Relaxed crystal structures

V16AsSe15 (Cm), relaxed in r2SCAN:
{"group": "Cm", "cell": {"a": 13.095, "b": 12.056, "c": 9.876, "beta": 131.28}, "sites": [["V", "4b", 0, 0.1211, 0], ["V", "4b", 0.0004, 0.374, 0.9978], ["V", "4b", 0.1164, 0.1258, 0.7274], ["V", "4b", 0.1178, 0.3782, 0.7321], ["V", "4b", 0.2514, 0.1255, 0.4989], ["V", "4b", 0.2516, 0.3748, 0.4973], ["V", "4b", 0.3642, 0.3765, 0.2211], ["V", "4b", 0.3661, 0.1249, 0.2271], ["As", "2a", 0.8257, 0, 0.978], ["Se", "2a", 0.0761, 0, 0.4782], ["Se", "2a", 0.2117, 0, 0.2487], ["Se", "2a", 0.3261, 0, 0.978], ["Se", "2a", 0.4591, 0, 0.7472], ["Se", "2a", 0.5765, 0, 0.4787], ["Se", "2a", 0.7095, 0, 0.2445], ["Se", "2a", 0.9607, 0, 0.7459], ["Se", "4b", 0.0409, 0.2499, 0.2471], ["Se", "4b", 0.156, 0.2492, 0.9794], ["Se", "4b", 0.2909, 0.2518, 0.7477], ["Se", "4b", 0.4082, 0.25, 0.4794]]}

V16OSe15 (Fmm2), relaxed in r2SCAN:
{"group": "Fmm2", "cell": {"a": 12.016, "b": 15.149, "c": 12.577}, "sites": [["V", "8d", 0.1137, 0, 0], ["V", "8d", 0.1252, 0, 0.4723], ["V", "16e", 0.1162, 0.1121, 0.2148], ["V", "16e", 0.1237, 0.1265, 0.724], ["V", "16e", 0.1267, 0.2492, 0.971], ["O", "4a", 0, 0, 0.143], ["Se", "4a", 0, 0, 0.6428], ["Se", "8b", 0.25, 0.25, 0.2995], ["Se", "8c", 0, 0.1235, 0.3901], ["Se", "8c", 0, 0.1237, 0.898], ["Se", "8c", 0, 0.2464, 0.1407], ["Se", "8d", 0.2448, 0, 0.8064], ["Se", "16e", 0.249, 0.1237, 0.5547]]}

V16Se15Cl (Fmm2), relaxed in r2SCAN:
{"group": "Fmm2", "cell": {"a": 12.097, "b": 15.349, "c": 12.723}, "sites": [["V", "8d", 0.1246, 0, 0], ["V", "8d", 0.1288, 0, 0.4954], ["V", "16e", 0.125, 0.1245, 0.25], ["V", "16e", 0.1248, 0.2497, 0.9995], ["V", "16e", 0.1273, 0.1272, 0.7505], ["Se", "4a", 0, 0, 0.1697], ["Se", "8b", 0.25, 0.25, 0.3303], ["Se", "8c", 0, 0.1245, 0.4199], ["Se", "8c", 0, 0.1247, 0.9184], ["Se", "8c", 0, 0.25, 0.1694], ["Se", "8d", 0.2467, 0, 0.828], ["Se", "16e", 0.2495, 0.1249, 0.58], ["Cl", "4a", 0, 0, 0.6648]]}

V16Se15I (Cm), relaxed in r2SCAN:
{"group": "Cm", "cell": {"a": 13.052, "b": 12.165, "c": 10.005, "beta": 130.68}, "sites": [["V", "4b", 0, 0.1236, 0], ["V", "4b", 0.0014, 0.3755, 0.9993], ["V", "4b", 0.1213, 0.3737, 0.7398], ["V", "4b", 0.126, 0.1284, 0.7535], ["V", "4b", 0.2531, 0.376, 0.503], ["V", "4b", 0.2677, 0.1328, 0.5058], ["V", "4b", 0.3592, 0.3709, 0.2223], ["V", "4b", 0.3713, 0.1255, 0.2386], ["Se", "2a", 0.2107, 0, 0.2511], ["Se", "2a", 0.3318, 0, 0.9923], ["Se", "2a", 0.4636, 0, 0.7508], ["Se", "2a", 0.5788, 0, 0.4919], ["Se", "2a", 0.7065, 0, 0.2467], ["Se", "2a", 0.8266, 0, 0.9848], ["Se", "2a", 0.9619, 0, 0.7526], ["Se", "4b", 0.045, 0.2499, 0.2481], ["Se", "4b", 0.1587, 0.2484, 0.9884], ["Se", "4b", 0.2945, 0.25, 0.7522], ["Se", "4b", 0.4199, 0.2561, 0.491], ["I", "2a", 0.0839, 0, 0.4893]]}

V16SbSe15 (Cm), relaxed in r2SCAN:
{"group": "Cm", "cell": {"a": 13.192, "b": 12.068, "c": 9.966, "beta": 131.34}, "sites": [["V", "4b", 0.0092, 0.1256, 0.0028], ["V", "4b", 0, 0.3742, 1], ["V", "4b", 0.1175, 0.1271, 0.7312], ["V", "4b", 0.1082, 0.3757, 0.7213], ["V", "4b", 0.2507, 0.125, 0.5016], ["V", "4b", 0.2498, 0.3757, 0.5006], ["V", "4b", 0.3681, 0.3746, 0.239], ["V", "4b", 0.3653, 0.1264, 0.2295], ["Sb", "2a", 0.8273, 0, 0.9808], ["Se", "2a", 0.078, 0, 0.4861], ["Se", "2a", 0.2134, 0, 0.2515], ["Se", "2a", 0.326, 0, 0.9819], ["Se", "2a", 0.4572, 0, 0.7478], ["Se", "2a", 0.5726, 0, 0.4767], ["Se", "2a", 0.7085, 0, 0.2496], ["Se", "2a", 0.9629, 0, 0.7486], ["Se", "4b", 0.0415, 0.2497, 0.2504], ["Se", "4b", 0.1584, 0.2535, 0.9824], ["Se", "4b", 0.2909, 0.2523, 0.7496], ["Se", "4b", 0.4052, 0.2506, 0.4823]]}

V16CSe15 (Fmm2), relaxed in r2SCAN:
{"group": "Fmm2", "cell": {"a": 12.074, "b": 14.784, "c": 12.712}, "sites": [["V", "8d", 0.1112, 0, 0], ["V", "8d", 0.1247, 0, 0.4616], ["V", "16e", 0.1133, 0.1028, 0.1991], ["V", "16e", 0.1234, 0.1256, 0.716], ["V", "16e", 0.1263, 0.2493, 0.9604], ["C", "4a", 0, 0, 0.1293], ["Se", "4a", 0, 0, 0.6292], ["Se", "8b", 0.25, 0.25, 0.2912], ["Se", "8c", 0, 0.1228, 0.3751], ["Se", "8c", 0, 0.1211, 0.888], ["Se", "8c", 0, 0.2451, 0.1297], ["Se", "8d", 0.2464, 0, 0.7988], ["Se", "16e", 0.2487, 0.1231, 0.5473]]}

V16PSe15 (Cm), relaxed in r2SCAN:
{"group": "Cm", "cell": {"a": 13.052, "b": 12.047, "c": 9.835, "beta": 131.24}, "sites": [["V", "4b", 0, 0.1182, 0], ["V", "4b", 0.0051, 0.3738, 0.9977], ["V", "4b", 0.1206, 0.1254, 0.7267], ["V", "4b", 0.1278, 0.3805, 0.7396], ["V", "4b", 0.2563, 0.1259, 0.4985], ["V", "4b", 0.2571, 0.3744, 0.4965], ["V", "4b", 0.3668, 0.3785, 0.212], ["V", "4b", 0.3711, 0.1244, 0.2269], ["P", "2a", 0.8298, 0, 0.9777], ["Se", "2a", 0.0799, 0, 0.4756], ["Se", "2a", 0.2157, 0, 0.2482], ["Se", "2a", 0.3308, 0, 0.9771], ["Se", "2a", 0.4642, 0, 0.7477], ["Se", "2a", 0.5829, 0, 0.4804], ["Se", "2a", 0.7146, 0, 0.2427], ["Se", "2a", 0.9645, 0, 0.7457], ["Se", "4b", 0.0451, 0.2498, 0.2463], ["Se", "4b", 0.1599, 0.2478, 0.9792], ["Se", "4b", 0.2955, 0.2516, 0.7479], ["Se", "4b", 0.4143, 0.2496, 0.4792]]}

V16NSe15 (Cm), relaxed in r2SCAN:
{"group": "Cm", "cell": {"a": 12.744, "b": 12.055, "c": 9.764, "beta": 130.73}, "sites": [["V", "4b", 0, 0.1095, 0], ["V", "4b", 0.0351, 0.3747, 0.0022], ["V", "4b", 0.1508, 0.1233, 0.743], ["V", "4b", 0.1912, 0.3883, 0.7887], ["V", "4b", 0.2886, 0.1259, 0.5059], ["V", "4b", 0.2901, 0.3727, 0.5075], ["V", "4b", 0.396, 0.3873, 0.202], ["V", "4b", 0.4054, 0.1244, 0.2454], ["N", "2a", 0.8614, 0, 0.9881], ["Se", "2a", 0.1095, 0, 0.4868], ["Se", "2a", 0.2323, 0, 0.2467], ["Se", "2a", 0.3636, 0, 0.9928], ["Se", "2a", 0.5015, 0, 0.7588], ["Se", "2a", 0.6211, 0, 0.5061], ["Se", "2a", 0.7428, 0, 0.2485], ["Se", "2a", 0.9893, 0, 0.7582], ["Se", "4b", 0.0748, 0.2495, 0.2486], ["Se", "4b", 0.1946, 0.2465, 0.9942], ["Se", "4b", 0.3255, 0.2479, 0.7569], ["Se", "4b", 0.4541, 0.2482, 0.4975]]}

V16Se15S (Fmm2), relaxed in r2SCAN:
{"group": "Fmm2", "cell": {"a": 12.041, "b": 15.306, "c": 12.694}, "sites": [["V", "8d", 0.1219, 0, 0], ["V", "8d", 0.125, 0, 0.4932], ["V", "16e", 0.1227, 0.1217, 0.2413], ["V", "16e", 0.1246, 0.1255, 0.7434], ["V", "16e", 0.1255, 0.2498, 0.9927], ["Se", "4a", 0, 0, 0.663], ["Se", "8b", 0.25, 0.25, 0.3223], ["Se", "8c", 0, 0.1247, 0.4125], ["Se", "8c", 0, 0.1249, 0.9143], ["Se", "8c", 0, 0.249, 0.1623], ["Se", "8d", 0.2479, 0, 0.8251], ["Se", "16e", 0.2498, 0.1247, 0.5739], ["S", "4a", 0, 0, 0.1644]]}

V16Se15Br (Cm), relaxed in r2SCAN:
{"group": "Cm", "cell": {"a": 12.992, "b": 12.13, "c": 9.962, "beta": 130.63}, "sites": [["V", "4b", 0, 0.1241, 0], ["V", "4b", 0.0015, 0.3749, 0.0004], ["V", "4b", 0.1211, 0.3744, 0.7409], ["V", "4b", 0.1238, 0.1274, 0.7481], ["V", "4b", 0.2526, 0.3755, 0.5037], ["V", "4b", 0.2626, 0.1307, 0.5061], ["V", "4b", 0.362, 0.3716, 0.2278], ["V", "4b", 0.3703, 0.125, 0.2383], ["Se", "2a", 0.2086, 0, 0.2514], ["Se", "2a", 0.3306, 0, 0.9903], ["Se", "2a", 0.462, 0, 0.7518], ["Se", "2a", 0.5782, 0, 0.4922], ["Se", "2a", 0.7071, 0, 0.2487], ["Se", "2a", 0.8281, 0, 0.988], ["Se", "2a", 0.9612, 0, 0.7515], ["Se", "4b", 0.0446, 0.2491, 0.2499], ["Se", "4b", 0.1597, 0.2483, 0.9886], ["Se", "4b", 0.2933, 0.2496, 0.7521], ["Se", "4b", 0.4183, 0.2544, 0.4914], ["Br", "2a", 0.083, 0, 0.4914]]}

V16TeSe15 (Fmm2), relaxed in r2SCAN:
{"group": "Fmm2", "cell": {"a": 12.102, "b": 15.444, "c": 12.835}, "sites": [["V", "8d", 0.1249, 0, 0], ["V", "8d", 0.1289, 0, 0.4911], ["V", "16e", 0.1242, 0.2498, 0.0009], ["V", "16e", 0.1258, 0.1242, 0.2499], ["V", "16e", 0.1274, 0.1295, 0.7524], ["Te", "4a", 0, 0, 0.6672], ["Se", "4a", 0, 0, 0.1695], ["Se", "8b", 0.25, 0.25, 0.3327], ["Se", "8c", 0, 0.125, 0.4176], ["Se", "8c", 0, 0.1257, 0.9203], ["Se", "8c", 0, 0.2482, 0.1706], ["Se", "8d", 0.2466, 0, 0.8281], ["Se", "16e", 0.2499, 0.1255, 0.5799]]}
